Relaxed crystal structures

YbIn2Se4 (Cccm), relaxed in r2SCAN+rVV10:
{"group": "Cccm", "cell": {"a": 6.792, "b": 10.431, "c": 10.553}, "sites": [["Yb", "4a", 0, 0, 0.25], ["In", "8l", 0.0049, 0.2808, 0], ["Se", "8k", 0.25, 0.25, 0.1889], ["Se", "8l", 0.2114, 0.936, 0]]}

Zn2ThSe4 (Cccm), relaxed in r2SCAN+rVV10:
{"group": "Cccm", "cell": {"a": 6.474, "b": 10.068, "c": 10.175}, "sites": [["Th", "4a", 0, 0, 0.25], ["Zn", "8l", 0.0056, 0.2698, 0], ["Se", "8k", 0.25, 0.25, 0.1834], ["Se", "8l", 0.2291, 0.9307, 0]]}

Mg2ThSe4 (Cccm), relaxed in r2SCAN+rVV10:
{"group": "Cccm", "cell": {"a": 6.819, "b": 9.968, "c": 10.291}, "sites": [["Th", "4a", 0, 0, 0.25], ["Mg", "8l", 0.015, 0.2902, 0], ["Se", "8k", 0.25, 0.25, 0.1912], ["Se", "8l", 0.2144, 0.9344, 0]]}

Cu2ThSe4 (Cccm), relaxed in r2SCAN+rVV10:
{"group": "Cccm", "cell": {"a": 6.289, "b": 9.522, "c": 10.548}, "sites": [["Th", "4a", 0, 0, 0.25], ["Cu", "8l", 0.0392, 0.2816, 0], ["Se", "8k", 0.25, 0.25, 0.1869], ["Se", "8l", 0.223, 0.9162, 0]]}

Cd2ThSe4 (Cccm), relaxed in r2SCAN+rVV10:
{"group": "Cccm", "cell": {"a": 7, "b": 9.984, "c": 10.345}, "sites": [["Th", "4a", 0, 0, 0.25], ["Cd", "8l", 0.0154, 0.2953, 0], ["Se", "8k", 0.25, 0.25, 0.1977], ["Se", "8l", 0.2089, 0.939, 0]]}

Zn2HfSe4 (Cccm), relaxed in r2SCAN+rVV10:
{"group": "Cccm", "cell": {"a": 6.477, "b": 9.464, "c": 9.615}, "sites": [["Hf", "4a", 0, 0, 0.25], ["Zn", "8l", 0.0105, 0.2888, 0], ["Se", "8k", 0.25, 0.25, 0.1914], ["Se", "8l", 0.2093, 0.9354, 0]]}

SrAl2Se4 (Cccm), relaxed in r2SCAN+rVV10:
{"group": "Cccm", "cell": {"a": 6.202, "b": 10.926, "c": 10.962}, "sites": [["Sr", "4a", 0, 0, 0.25], ["Al", "8l", 0.0011, 0.2591, 0], ["Se", "8k", 0.25, 0.25, 0.1671], ["Se", "8l", 0.2366, 0.9167, 0]]}

Zn2ThSe4 (Cccm), relaxed in r2SCAN:
{"group": "Cccm", "cell": {"a": 6.512, "b": 10.119, "c": 10.227}, "sites": [["Th", "4a", 0, 0, 0.25], ["Zn", "8l", 0.0058, 0.2711, 0], ["Se", "8k", 0.25, 0.25, 0.1824], ["Se", "8l", 0.2268, 0.9295, 0]]}
